Relaxed structures from a DFT study of the intrinsic stacking fault on (111) in a random diamond-cubic Si0.333Ge0.667 alloy

They can include metastable forms and reference structures, such as a clean host or a free molecule. Learned potentials proposed many of the starting structures, and made any amorphous part.

The alloy (Ge96Si48), relaxed in r2SCAN:
144
Lattice="11.8613 -6.8481 0 0 13.6963 0 -1.9769 1.1414 19.407" pbc="T T T"
Si 5.934 -1.141 0.381
Ge 9.893 -1.145 0.445
Ge 0.028 2.282 0.4
Si 3.954 2.281 0.413
Ge 7.94 2.29 0.44
Si 2.012 5.728 0.449
Ge 5.902 5.747 0.379
Ge 9.853 5.675 0.389
Ge 3.911 9.124 0.388
Ge 7.903 9.105 0.378
Ge -0.012 9.17 0.385
Si 1.99 12.528 0.443
Ge 7.929 -4.56 2.836
Ge 5.951 -1.128 2.805
Ge 3.925 2.305 2.83
Si 1.97 5.722 2.848
Ge 5.888 5.723 2.845
Ge 3.933 9.093 2.85
Si 1.97 12.545 2.826
Si 9.922 -1.116 2.862
Ge 0.037 2.305 2.861
Si 7.945 2.29 2.868
Ge 9.88 5.646 2.861
Ge -0.048 9.108 2.861
Ge 3.925 -0.014 3.645
Ge 5.958 3.406 3.643
Si 1.984 3.483 3.635
Si 0.008 6.822 3.626
Ge 1.952 10.29 3.649
Ge 5.927 10.267 3.646
Ge 9.904 -3.378 3.659
Ge 7.958 0.02 3.674
Si 9.856 3.388 3.703
Si 3.91 6.827 3.652
Ge 7.904 6.841 3.669
Ge 0.017 13.676 3.677
Si 3.956 -0.006 6.045
Ge 1.982 3.432 6.038
Ge -0.045 6.868 6.037
Ge 9.89 -3.452 6.101
Si 7.941 0.011 6.085
Ge 5.97 3.422 6.093
Si 9.851 3.398 6.078
Ge 7.924 6.831 6.115
Ge 3.984 6.867 6.056
Ge 1.956 10.302 6.091
Ge 5.94 10.257 6.088
Si -0.033 13.692 6.088
Ge 1.973 1.105 6.836
Ge 7.918 -2.253 6.898
Ge 3.959 -2.246 6.888
Ge 5.936 1.093 6.856
Si 9.857 1.16 6.884
Si 7.942 4.539 6.869
Ge 0.002 4.579 6.92
Ge 3.966 4.568 6.904
Ge 1.967 7.992 6.875
Si 5.954 7.988 6.879
Si 9.902 7.974 6.874
Ge -0.061 11.422 6.897
Ge 9.865 -5.679 9.28
Ge 3.979 -2.252 9.336
Ge 1.965 1.15 9.285
Ge 5.93 1.093 9.309
Si 9.899 1.108 9.263
Ge 7.916 4.533 9.266
Si 0.001 4.616 9.327
Si 3.913 4.581 9.302
Ge 1.966 7.956 9.32
Ge 5.961 8.003 9.282
Si -0.009 11.4 9.301
Ge 7.924 -2.269 9.351
Si 7.907 -4.555 10.126
Si 9.913 -1.11 10.087
Ge 7.942 2.228 10.09
Ge -0.009 2.339 10.094
Ge 3.955 2.314 10.096
Si 1.967 5.678 10.093
Ge 5.904 5.683 10.078
Ge 9.905 5.704 10.091
Ge -0.035 9.133 10.119
Ge 3.957 9.132 10.11
Ge 1.938 12.545 10.137
Si 5.948 -1.148 10.168
Si 7.878 -4.542 12.497
Si 5.951 -1.158 12.53
Ge 9.85 -1.107 12.498
Ge 7.913 2.229 12.542
Ge 0.016 2.269 12.542
Ge 3.93 2.286 12.543
Ge 1.967 5.678 12.499
Ge 5.944 5.698 12.524
Ge 9.923 5.725 12.532
Si 0.005 9.139 12.531
Si 1.95 12.559 12.543
Ge 3.977 9.171 12.551
Si 5.964 -3.398 13.31
Ge 9.852 -3.426 13.303
Si 0.038 -0.008 13.319
Ge 3.953 -0.045 13.307
Si 1.969 3.421 13.328
Ge 9.908 3.41 13.343
Ge -0.006 6.878 13.337
Ge 3.952 6.852 13.333
Ge 7.919 6.89 13.321
Si 7.869 -0.033 13.356
Ge 5.94 3.408 13.38
Ge 1.947 10.297 13.362
Ge 5.934 -3.387 15.727
Ge 0.012 -0.004 15.716
Si 7.883 -0.016 15.732
Ge 1.985 3.433 15.721
Si -0.004 6.874 15.736
Ge 9.837 -3.384 15.754
Ge 3.994 -0.016 15.76
Si 5.973 3.381 15.786
Ge 9.868 3.424 15.788
Ge 3.944 6.844 15.773
Ge 7.896 6.805 15.768
Si 1.99 10.291 15.778
Si 7.881 -2.232 16.543
Si 5.972 1.132 16.541
Ge 9.869 1.094 16.541
Ge 0.003 4.617 16.545
Si 3.939 11.403 16.536
Ge 9.885 -5.706 16.561
Ge 1.989 1.141 16.569
Ge 4.001 4.528 16.565
Si 7.882 4.531 16.583
Ge 1.936 8.012 16.583
Ge 5.93 8.006 16.589
Ge 0.022 11.411 16.61
Ge 3.936 -2.268 18.961
Ge 7.915 -2.285 18.961
Ge 1.97 1.14 19.04
Ge 5.922 1.129 18.974
Ge 9.923 1.127 19.011
Ge 0.046 4.604 19.015
Ge 3.939 4.551 19.028
Si 7.894 4.559 18.964
Si 1.932 7.995 19.008
Si 5.918 7.982 19.003
Ge 9.918 7.953 19.022
Si -0.008 11.452 19.034

The alloy (Ge96Si48), relaxed in r2SCAN:
144
Lattice="11.8613 -6.8481 0 0 13.6963 0 0 -2.2827 19.4071" pbc="T T T"
Si 7.894 -4.583 0.386
Ge 2.005 -1.184 0.409
Si 5.936 -1.156 0.384
Ge 0.005 2.284 0.436
Ge 7.927 2.294 0.387
Ge 2.006 5.73 0.418
Ge 9.845 5.694 0.371
Ge 5.915 5.759 0.38
Si 3.933 9.129 0.427
Ge 0 9.157 0.381
Ge 9.88 -1.152 0.456
Si 3.967 2.281 0.457
Ge 7.92 -4.551 2.81
Ge 5.908 -1.124 2.809
Ge 7.876 2.291 2.848
Ge 5.908 5.676 2.845
Ge 9.899 5.707 2.832
Si 3.942 9.126 2.816
Ge 2.017 -1.128 2.868
Si 9.911 -1.134 2.878
Si 0.035 2.312 2.856
Si 3.942 2.292 2.851
Ge 1.936 5.683 2.883
Ge -0.001 9.083 2.855
Ge 5.896 -3.435 3.643
Ge 0.018 0.045 3.648
Si 3.967 0.052 3.629
Si 1.983 3.395 3.634
Si 5.89 3.402 3.636
Ge 9.931 -3.405 3.676
Ge 7.929 -0.021 3.652
Si 11.831 -0.031 3.693
Ge 9.883 3.417 3.674
Ge 7.902 6.843 3.651
Ge 3.932 6.874 3.653
Ge 1.995 10.25 3.69
Si 5.929 -3.427 6.044
Ge 3.96 0.006 6.035
Ge 1.93 3.443 6.042
Ge 5.961 3.445 6.044
Si 9.916 -3.412 6.087
Ge 0.004 -0.027 6.093
Ge 7.942 -0.002 6.1
Si 11.825 -0.022 6.072
Ge 9.901 3.409 6.118
Ge 7.917 6.835 6.092
Ge 3.934 6.884 6.093
Si 1.944 10.267 6.096
Ge 3.948 -2.316 6.84
Ge 9.896 -5.676 6.899
Ge 7.911 -2.331 6.856
Si 11.831 -2.259 6.882
Ge 5.939 1.149 6.905
Si 9.916 1.117 6.87
Ge 1.978 1.153 6.918
Ge 3.944 4.571 6.869
Si 7.929 4.566 6.877
Ge 1.913 7.998 6.9
Ge 5.936 8.031 6.889
Si 0.017 11.402 6.874
Ge 3.942 -2.272 9.288
Ge 7.906 -2.332 9.309
Ge 9.892 1.109 9.269
Si 1.978 1.19 9.327
Si 5.889 1.158 9.303
Si 0.014 4.534 9.261
Ge 3.944 4.533 9.314
Ge 7.937 4.579 9.279
Ge 11.84 4.596 9.279
Si 1.966 7.975 9.304
Ge 5.956 8.023 9.336
Ge 9.902 -5.692 9.352
Ge 9.919 -1.197 10.091
Ge 1.966 -1.087 10.096
Ge 5.934 -1.111 10.097
Si 0.031 2.315 10.086
Si 3.944 2.256 10.091
Ge 7.881 2.258 10.08
Ge 1.943 5.706 10.12
Ge 5.935 5.707 10.105
Si 9.883 5.716 10.126
Ge 0.021 9.129 10.092
Ge 3.914 9.121 10.137
Si 7.926 -4.574 10.166
Si 7.928 -4.587 12.526
Ge 11.832 -4.53 12.5
Ge 1.992 -1.159 12.544
Ge 9.89 -1.199 12.544
Ge 5.911 -1.143 12.544
Ge 3.946 2.255 12.498
Ge 7.921 2.272 12.526
Si 1.985 5.71 12.534
Ge 5.958 5.744 12.546
Si 9.854 5.728 12.497
Ge 0.04 9.15 12.534
Si 3.928 9.133 12.542
Ge 11.826 -6.848 13.3
Ge 5.932 -3.475 13.308
Si 3.946 -0.004 13.316
Ge 5.929 3.43 13.334
Ge 9.894 3.466 13.323
Ge 0.025 6.833 13.337
Si 7.94 6.874 13.31
Si 2.017 10.262 13.328
Si 9.844 -3.463 13.353
Ge 7.919 -0.018 13.385
Ge 1.975 3.452 13.351
Ge 3.929 6.872 13.354
Ge 11.809 -6.804 15.749
Si 9.855 -3.448 15.728
Ge 3.961 0.01 15.702
Ge 7.908 6.889 15.727
Ge 1.993 10.266 15.729
Ge 5.973 -3.447 15.762
Si 7.95 -0.042 15.793
Ge 11.846 0 15.781
Si 1.976 3.447 15.756
Ge 5.921 3.427 15.776
Ge 9.87 3.385 15.77
Si 3.975 6.865 15.766
Si 7.948 -2.297 16.54
Ge 11.834 -2.331 16.523
Ge 1.981 1.178 16.545
Si 9.853 -5.661 16.556
Ge 3.977 -2.273 16.558
Ge 5.968 1.108 16.553
Si 9.865 1.11 16.583
Ge 3.92 4.601 16.595
Ge 7.906 4.592 16.596
Ge 2.01 7.972 16.605
Si 5.914 7.974 16.554
Ge -0.001 11.422 16.553
Ge 9.853 -5.724 18.982
Ge 3.989 -2.264 19.023
Ge 7.894 -2.305 18.973
Ge 11.854 -2.293 18.984
Ge 2.02 1.133 19.014
Ge 5.903 1.145 19.011
Si 9.88 1.144 18.965
Si 3.942 4.623 19.026
Si 7.895 4.603 19.014
Si 2.012 7.963 19.026
Ge 5.913 7.971 18.992
Ge 0.011 11.396 19.008

The alloy (Ge96Si48), relaxed in r2SCAN:
144
Lattice="11.8613 -6.8481 0 0 13.6963 0 1.9769 1.1414 19.4077" pbc="T T T"
Ge 11.861 -4.559 0.387
Si 5.956 -1.142 0.419
Si 9.879 -1.133 0.403
Ge 3.99 2.281 0.413
Si 7.938 2.294 0.391
Ge 11.844 2.313 0.423
Ge 2.014 5.73 0.443
Si 5.927 5.747 0.429
Ge 9.823 5.682 0.377
Ge 3.918 9.115 0.402
Ge 7.896 9.106 0.385
Ge 1.987 12.501 0.414
Ge 11.88 -4.555 2.842
Si 5.929 -1.148 2.808
Ge 9.897 -1.126 2.821
Ge 7.888 2.304 2.815
Si 5.917 5.723 2.835
Ge 9.837 5.711 2.844
Ge 7.889 9.092 2.846
Ge 3.993 2.303 2.87
Si 11.886 2.298 2.858
Si 2.02 5.739 2.863
Ge 3.908 9.103 2.873
Ge 1.981 12.495 2.878
Ge 7.874 -0.009 3.647
Si 5.944 3.483 3.624
Si 3.963 6.821 3.639
Si 7.861 6.823 3.644
Ge 5.908 10.295 3.639
Ge 9.878 -3.429 3.654
Ge 3.98 -0.021 3.683
Ge 11.91 0.026 3.668
Ge 9.907 3.404 3.657
Ge 1.998 3.474 3.659
Ge 11.855 6.84 3.66
Si 1.945 10.232 3.701
Si 7.904 -0.002 6.046
Ge 5.937 3.434 6.032
Ge 3.909 6.866 6.046
Ge 9.891 -3.439 6.094
Si 3.924 -0.005 6.091
Si 11.893 0.014 6.082
Ge 1.982 3.397 6.101
Ge 9.92 3.421 6.102
Ge 11.874 6.831 6.109
Ge 7.935 6.866 6.05
Si 1.94 10.243 6.076
Ge 5.909 10.304 6.084
Ge 5.923 1.109 6.841
Ge 11.871 -2.251 6.897
Ge 7.908 -2.243 6.887
Si 1.992 1.126 6.87
Ge 9.887 1.091 6.857
Si 11.894 4.539 6.867
Ge 3.955 4.576 6.921
Ge 7.915 4.57 6.907
Si 1.947 8.007 6.887
Ge 5.92 7.994 6.873
Si 9.903 7.987 6.877
Ge 3.889 11.42 6.896
Ge 7.932 -2.25 9.334
Ge 9.882 1.091 9.309
Ge 1.956 1.17 9.278
Ge 5.918 1.152 9.29
Ge 11.87 4.533 9.265
Si 3.954 4.614 9.329
Si 7.865 4.581 9.303
Si 1.99 7.956 9.264
Ge 5.92 7.957 9.319
Ge 9.913 8.001 9.278
Si 3.944 11.399 9.3
Ge 11.878 -2.269 9.352
Si 11.86 -4.557 10.125
Ge 5.892 -1.151 10.137
Ge 11.895 2.229 10.087
Ge 3.945 2.339 10.098
Ge 7.911 2.314 10.098
Si 2.007 5.739 10.089
Si 5.92 5.68 10.093
Ge 9.859 5.681 10.076
Ge 3.92 9.133 10.12
Ge 7.913 9.133 10.105
Ge 1.999 12.553 10.091
Si 9.904 -1.15 10.167
Si 11.832 -4.544 12.498
Si 9.909 -1.161 12.528
Si 5.907 -1.139 12.544
Ge 11.867 2.229 12.538
Ge 3.973 2.269 12.548
Ge 7.889 2.286 12.545
Ge 1.947 5.745 12.502
Ge 5.921 5.68 12.5
Ge 9.901 5.696 12.52
Si 3.961 9.139 12.534
Ge 7.936 9.173 12.544
Ge 2.017 12.575 12.533
Si 9.919 -3.399 13.314
Si 3.994 -0.009 13.322
Ge 7.913 -0.047 13.303
Ge 1.942 3.424 13.299
Si 5.928 3.422 13.33
Ge 3.95 6.882 13.349
Ge 7.908 6.854 13.318
Ge 11.87 6.888 13.324
Ge 1.997 10.258 13.337
Si 11.822 -0.032 13.355
Ge 9.898 3.408 13.385
Ge 5.906 10.294 13.361
Ge 9.882 -3.387 15.733
Ge 3.966 -0.009 15.721
Si 11.832 -0.014 15.732
Ge 5.946 3.434 15.724
Ge 1.922 3.466 15.747
Ge 7.955 -0.02 15.754
Si 9.93 3.384 15.792
Ge 7.901 6.848 15.753
Ge 11.841 6.802 15.774
Si 3.954 6.878 15.753
Ge 1.954 10.269 15.78
Si 5.951 10.285 15.776
Si 7.891 -2.289 16.547
Si 11.828 -2.229 16.546
Ge 1.971 1.143 16.548
Ge 3.954 4.611 16.532
Ge 1.954 7.945 16.543
Ge 5.953 1.136 16.555
Si 9.922 1.134 16.551
Ge 7.961 4.544 16.563
Si 11.84 4.529 16.6
Ge 5.909 8.009 16.594
Ge 9.873 8.005 16.594
Ge 3.975 11.394 16.592
Ge 7.889 -2.261 18.977
Ge 11.848 -2.244 18.968
Ge 1.967 1.117 19.002
Ge 5.969 1.113 19.016
Ge 9.894 1.152 18.992
Si 11.834 4.547 18.991
Ge 3.978 4.577 18.994
Ge 7.959 4.603 19.027
Ge 1.959 7.978 19.015
Si 5.958 7.983 19.023
Si 9.837 7.981 19.012
Si 3.939 11.39 19.006

The alloy (Ge96Si48), relaxed in r2SCAN:
144
Lattice="11.8613 -6.8481 0 0 13.6963 0 0 -2.2827 19.4069" pbc="T T T"
Ge 9.848 -5.706 0.363
Si 3.942 -2.296 0.423
Si 7.884 -2.276 0.371
Ge 11.853 -2.271 0.44
Si 5.93 1.133 0.386
Ge 1.995 1.155 0.394
Ge 9.881 1.167 0.409
Si 3.961 4.59 0.423
Ge 7.933 4.566 0.352
Ge 2.011 8.003 0.378
Ge 5.925 7.959 0.356
Ge 0.012 11.37 0.35
Ge 9.89 -5.69 2.825
Ge 7.919 -2.272 2.793
Si 3.941 -2.249 2.816
Si 9.92 1.111 2.837
Ge 5.908 1.156 2.808
Si 3.944 4.537 2.818
Ge 7.877 4.531 2.817
Ge 11.859 4.549 2.814
Ge 1.94 7.968 2.848
Ge 5.908 7.99 2.817
Ge 2.009 1.178 2.852
Si 0.035 4.589 2.862
Ge 5.902 -3.392 3.638
Ge 0.014 0 3.64
Si 3.958 -0.012 3.613
Ge 7.931 0.029 3.626
Si 5.885 3.43 3.608
Ge 9.882 3.372 3.646
Si 1.984 3.467 3.618
Ge 3.938 6.799 3.636
Ge 7.904 6.841 3.642
Ge 9.93 -3.392 3.672
Si 11.836 -0.024 3.662
Ge 2 10.283 3.673
Ge 3.958 -0.009 6.037
Ge 5.958 3.445 6.038
Ge 1.933 3.458 6.045
Si 5.929 -3.421 6.055
Si 9.915 -3.407 6.097
Ge 0.002 -0.033 6.099
Ge 7.946 0.001 6.093
Si 11.825 -0.02 6.064
Ge 9.901 3.403 6.112
Ge 7.916 6.831 6.098
Ge 3.935 6.866 6.093
Si 1.944 10.278 6.099
Ge 9.895 -5.676 6.903
Ge 3.947 -2.323 6.866
Ge 7.91 -2.326 6.869
Si 11.83 -2.253 6.891
Ge 5.938 1.146 6.898
Si 9.919 1.116 6.873
Ge 1.978 1.155 6.911
Ge 3.948 4.565 6.894
Si 7.929 4.56 6.879
Ge 1.915 7.999 6.892
Ge 5.933 8.028 6.888
Si 0.012 11.398 6.885
Ge 3.941 -2.274 9.309
Ge 7.907 -2.326 9.321
Ge 9.894 1.108 9.27
Si 1.977 1.193 9.323
Si 5.888 1.158 9.299
Si 0.013 4.538 9.269
Ge 3.946 4.53 9.335
Ge 7.938 4.576 9.282
Ge 11.837 4.594 9.289
Si 1.968 7.977 9.299
Ge 5.954 8.022 9.337
Ge 9.902 -5.692 9.356
Ge 9.921 -1.192 10.101
Ge 1.964 -1.082 10.101
Ge 5.933 -1.105 10.106
Si 0.03 2.318 10.087
Si 3.944 2.252 10.098
Ge 7.881 2.257 10.079
Ge 1.944 5.711 10.124
Ge 5.938 5.709 10.113
Si 9.881 5.717 10.133
Ge 0.022 9.128 10.094
Ge 3.914 9.118 10.146
Si 7.926 -4.572 10.167
Si 7.929 -4.585 12.529
Ge 11.829 -4.528 12.5
Ge 1.99 -1.154 12.549
Ge 3.944 2.251 12.504
Ge 7.922 2.271 12.525
Si 1.985 5.715 12.537
Si 9.853 5.729 12.505
Ge 0.041 9.149 12.535
Ge 9.891 -1.192 12.553
Ge 5.909 -1.137 12.553
Ge 5.96 5.746 12.554
Si 3.929 9.13 12.551
Ge 11.825 -6.846 13.306
Ge 5.934 -3.473 13.308
Si 3.944 -0.006 13.334
Ge 5.93 3.426 13.333
Ge 1.973 3.454 13.345
Ge 9.895 3.462 13.325
Ge 0.027 6.835 13.35
Si 7.941 6.875 13.321
Si 2.016 10.262 13.325
Si 9.843 -3.458 13.355
Ge 7.918 -0.015 13.393
Ge 3.93 6.866 13.369
Si 9.852 -3.44 15.731
Ge 3.956 0.003 15.726
Si 1.974 3.448 15.746
Ge 7.908 6.888 15.742
Ge 1.992 10.262 15.724
Ge 11.808 -6.803 15.755
Ge 5.975 -3.446 15.76
Si 7.947 -0.041 15.8
Ge 11.851 0 15.795
Ge 5.924 3.418 15.772
Ge 9.872 3.377 15.773
Si 3.977 6.854 15.784
Si 7.943 -2.29 16.549
Ge 11.837 -2.33 16.528
Ge 1.974 1.19 16.545
Ge -0.001 11.42 16.546
Si 9.854 -5.651 16.554
Ge 3.974 -2.291 16.561
Ge 5.967 1.107 16.563
Si 9.866 1.104 16.591
Ge 3.923 4.576 16.594
Ge 7.908 4.582 16.588
Ge 2.017 7.975 16.606
Si 5.913 7.981 16.553
Ge 9.847 -5.671 18.959
Ge 3.983 -2.312 19.009
Ge 7.889 -2.291 18.968
Ge 5.902 1.123 19.006
Si 9.889 1.133 18.955
Ge 2.004 1.182 18.996
Si 3.955 4.531 19.006
Ge 0.002 4.574 18.974
Si 7.898 4.559 18.982
Si 2.026 8.002 19.009
Ge 5.914 8.004 18.968
Ge 0.004 11.412 18.981

The alloy (Ge96Si48), relaxed in r2SCAN:
144
Lattice="11.8613 -6.8481 0 0 13.6963 0 1.9769 1.1414 19.4064" pbc="T T T"
Si 7.877 -2.27 0.361
Ge 11.85 -2.273 0.431
Si 5.926 1.135 0.391
Ge 1.991 1.15 0.384
Ge 9.874 1.172 0.409
Ge 11.883 4.516 0.362
Si 3.964 4.602 0.417
Ge 7.934 4.574 0.366
Ge 2.024 8.007 0.374
Ge 5.929 7.952 0.373
Ge 9.844 7.981 0.356
Si 3.936 11.395 0.426
Ge 7.897 -2.268 2.778
Si 11.865 -2.27 2.846
Si 9.895 1.141 2.834
Ge 1.976 1.154 2.835
Ge 5.922 1.179 2.813
Ge 11.901 4.517 2.833
Si 3.969 4.599 2.809
Ge 7.887 4.58 2.839
Ge 5.922 7.947 2.846
Ge 2.014 7.995 2.844
Ge 9.849 7.97 2.818
Si 3.918 11.394 2.82
Ge 9.901 -3.413 3.623
Ge 7.93 0.031 3.64
Ge 9.883 3.393 3.649
Ge 1.994 3.473 3.625
Si 5.89 3.462 3.604
Si 3.954 6.814 3.631
Si 7.903 6.846 3.645
Ge 11.854 6.83 3.641
Ge 5.896 10.28 3.617
Ge 3.949 -0.035 3.664
Ge 11.853 -0.001 3.659
Si 2.016 10.263 3.673
Ge 5.922 3.427 6.031
Ge 9.892 -3.438 6.085
Si 3.918 -0.006 6.091
Si 7.913 0.001 6.056
Si 11.886 0.014 6.09
Ge 1.984 3.401 6.091
Ge 9.921 3.417 6.11
Ge 11.876 6.829 6.107
Ge 3.907 6.864 6.051
Ge 7.944 6.869 6.064
Si 1.956 10.252 6.069
Ge 5.909 10.301 6.081
Ge 5.921 1.104 6.846
Ge 11.871 -2.253 6.901
Ge 7.91 -2.244 6.886
Si 1.991 1.129 6.872
Ge 9.888 1.093 6.883
Si 11.901 4.538 6.865
Ge 3.951 4.576 6.932
Ge 7.911 4.565 6.905
Si 1.945 8.013 6.883
Ge 5.922 7.993 6.881
Si 9.912 7.991 6.885
Ge 3.896 11.423 6.908
Ge 7.932 -2.252 9.336
Ge 5.916 1.15 9.295
Ge 9.883 1.094 9.33
Ge 1.954 1.172 9.28
Ge 11.872 4.531 9.264
Si 3.951 4.614 9.337
Si 7.861 4.578 9.304
Si 1.987 7.959 9.264
Ge 5.919 7.956 9.326
Ge 9.917 8.004 9.285
Si 3.947 11.399 9.309
Ge 11.879 -2.271 9.355
Si 11.86 -4.556 10.135
Ge 5.892 -1.153 10.144
Ge 11.897 2.23 10.101
Ge 3.941 2.337 10.102
Ge 7.906 2.313 10.108
Si 2.003 5.74 10.091
Si 5.918 5.677 10.098
Ge 9.857 5.679 10.073
Ge 3.916 9.131 10.124
Ge 7.913 9.13 10.11
Ge 1.998 12.553 10.091
Si 9.902 -1.153 10.171
Si 11.832 -4.543 12.506
Si 9.905 -1.163 12.532
Si 5.907 -1.14 12.549
Ge 1.943 5.744 12.504
Ge 5.92 5.677 12.505
Ge 9.899 5.695 12.519
Si 3.96 9.138 12.538
Ge 2.017 12.574 12.533
Ge 11.869 2.231 12.553
Ge 3.968 2.267 12.55
Ge 7.885 2.284 12.556
Ge 7.936 9.169 12.551
Si 9.918 -3.398 13.32
Si 3.994 -0.01 13.325
Ge 7.911 -0.05 13.312
Ge 1.942 3.427 13.308
Si 5.921 3.42 13.336
Ge 7.909 6.85 13.328
Ge 3.949 6.88 13.348
Ge 11.871 6.887 13.322
Ge 2.003 10.262 13.35
Si 11.82 -0.033 13.359
Ge 9.896 3.411 13.392
Ge 5.908 10.292 13.363
Ge 9.884 -3.383 15.74
Ge 3.971 -0.008 15.723
Si 11.83 -0.012 15.736
Ge 5.937 3.43 15.729
Si 3.951 6.876 15.749
Ge 7.953 -0.022 15.763
Si 9.927 3.389 15.8
Ge 1.925 3.471 15.759
Ge 7.902 6.843 15.766
Ge 11.848 6.804 15.77
Ge 1.966 10.276 15.795
Si 5.955 10.281 15.777
Ge 1.975 1.145 16.545
Si 9.919 1.139 16.546
Ge 3.953 4.615 16.547
Ge 1.954 7.947 16.535
Si 7.889 -2.294 16.557
Si 11.83 -2.228 16.553
Ge 5.953 1.134 16.563
Ge 7.947 4.534 16.567
Si 11.843 4.533 16.596
Ge 5.903 8.004 16.586
Ge 9.883 8.006 16.582
Ge 3.994 11.401 16.599
Ge 7.886 -2.275 18.975
Ge 11.819 -2.251 18.958
Ge 1.979 1.132 18.98
Ge 5.959 1.109 19.013
Ge 9.861 1.14 18.963
Ge 3.984 4.606 18.999
Ge 7.882 4.551 19.013
Si 11.867 4.563 18.963
Ge 1.98 8.004 18.984
Si 5.939 7.961 18.995
Si 9.872 7.981 18.974
Si 4.005 11.425 18.999

The alloy (Ge96Si48), relaxed in r2SCAN:
144
Lattice="11.8613 -6.8481 0 0 13.6963 0 -1.9769 1.1414 19.4071" pbc="T T T"
Si 7.882 -2.268 0.365
Si 5.935 1.129 0.385
Ge 1.987 1.154 0.401
Ge 9.875 1.18 0.412
Ge -0.009 4.578 0.435
Si 3.958 4.6 0.419
Ge 7.945 4.566 0.365
Ge 2.022 7.997 0.375
Ge 5.925 7.952 0.354
Ge 9.846 7.987 0.358
Ge 0.003 11.37 0.37
Si 3.944 11.398 0.406
Ge 9.879 -5.693 2.817
Ge 7.914 -2.266 2.786
Ge 5.944 1.137 2.802
Si 9.922 1.156 2.844
Ge 7.948 4.529 2.835
Si 3.919 4.592 2.812
Ge 1.975 7.944 2.846
Ge 5.886 7.954 2.817
Ge -0.031 11.381 2.844
Si 3.942 11.411 2.789
Ge 1.971 1.193 2.86
Si 0.024 4.6 2.855
Ge 9.921 -3.394 3.633
Ge 3.956 -0.029 3.64
Ge 5.888 3.447 3.617
Si 1.976 3.489 3.616
Si -0.024 6.843 3.615
Si 3.941 6.807 3.631
Ge 2.003 10.268 3.63
Ge 5.902 10.281 3.61
Ge 7.958 0.029 3.662
Si 9.893 3.37 3.685
Ge 7.904 6.84 3.652
Ge -0.014 13.693 3.68
Ge 1.979 3.434 6.041
Ge -0.052 6.874 6.044
Ge 9.888 -3.452 6.095
Si 3.96 -0.012 6.056
Si 7.941 0.014 6.089
Ge 5.959 3.424 6.087
Si 9.855 3.396 6.077
Ge 7.925 6.832 6.115
Ge 3.989 6.86 6.054
Ge 1.967 10.3 6.09
Ge 5.936 10.258 6.076
Si -0.042 13.697 6.103
Ge 1.971 1.103 6.844
Ge 7.915 -2.253 6.895
Ge 3.962 -2.249 6.902
Ge 5.935 1.096 6.863
Si 9.852 1.165 6.898
Si 7.939 4.538 6.861
Ge -0.003 4.581 6.924
Ge 3.962 4.567 6.918
Ge 1.97 7.989 6.878
Si 5.954 7.99 6.879
Si 9.896 7.979 6.887
Ge -0.058 11.42 6.899
Ge 9.862 -5.676 9.29
Ge 3.981 -2.254 9.346
Ge 1.966 1.15 9.294
Ge 5.931 1.096 9.317
Si 9.897 1.11 9.273
Ge 7.916 4.53 9.262
Si -0.001 4.615 9.332
Si 3.911 4.58 9.313
Ge 1.969 7.953 9.324
Ge 5.962 8.004 9.282
Si -0.005 11.398 9.303
Ge 7.924 -2.271 9.351
Si 7.906 -4.555 10.135
Si 9.913 -1.111 10.09
Ge 7.944 2.231 10.1
Ge -0.009 2.338 10.102
Ge 3.957 2.313 10.107
Si 1.966 5.677 10.1
Ge 5.907 5.682 10.077
Ge 9.907 5.702 10.089
Ge -0.031 9.131 10.124
Ge 3.96 9.128 10.115
Ge 1.941 12.543 10.143
Si 5.952 -1.149 10.17
Si 7.877 -4.542 12.505
Si 5.953 -1.161 12.531
Ge 9.851 -1.107 12.502
Ge 1.967 5.677 12.506
Ge 5.948 5.696 12.522
Ge 9.925 5.724 12.531
Si 0.008 9.138 12.537
Si 1.953 12.556 12.549
Ge 7.914 2.231 12.552
Ge 0.016 2.268 12.551
Ge 3.932 2.284 12.553
Ge 3.982 9.168 12.556
Si 5.963 -3.397 13.32
Ge 9.848 -3.422 13.308
Si 0.039 -0.01 13.326
Ge 3.956 -0.048 13.312
Si 1.968 3.421 13.336
Ge 9.911 3.412 13.347
Ge 3.955 6.849 13.332
Ge -0.008 6.879 13.346
Ge 7.919 6.888 13.323
Si 7.867 -0.033 13.357
Ge 5.94 3.411 13.391
Ge 1.951 10.293 13.368
Ge 5.93 -3.384 15.74
Ge 0.014 -0.009 15.725
Si 7.875 -0.013 15.732
Ge 1.981 3.432 15.728
Si -0.008 6.874 15.747
Ge 9.83 -3.378 15.758
Ge 3.996 -0.02 15.764
Si 5.969 3.388 15.799
Ge 9.871 3.426 15.791
Ge 3.947 6.842 15.77
Ge 7.894 6.805 15.77
Si 1.996 10.283 15.783
Ge 9.883 -5.702 16.548
Si 5.968 1.138 16.544
Ge 9.858 1.098 16.534
Ge -0.003 4.615 16.546
Si 7.876 -2.226 16.554
Ge 1.995 1.137 16.563
Ge 3.991 4.534 16.574
Si 7.889 4.531 16.584
Ge 1.946 8.002 16.582
Ge 5.93 8.005 16.587
Ge 0.033 11.401 16.611
Si 3.937 11.404 16.552
Si 7.913 4.561 18.946
Ge 3.94 -2.272 18.965
Ge 7.868 -2.248 18.959
Ge 2.003 1.116 19.013
Ge 5.915 1.138 18.961
Ge 9.884 1.156 18.982
Ge 0.027 4.604 18.997
Ge 3.929 4.55 19.023
Si 1.982 7.956 18.988
Si 5.922 7.978 18.982
Ge 9.886 7.984 18.984
Si 0.042 11.425 19.016
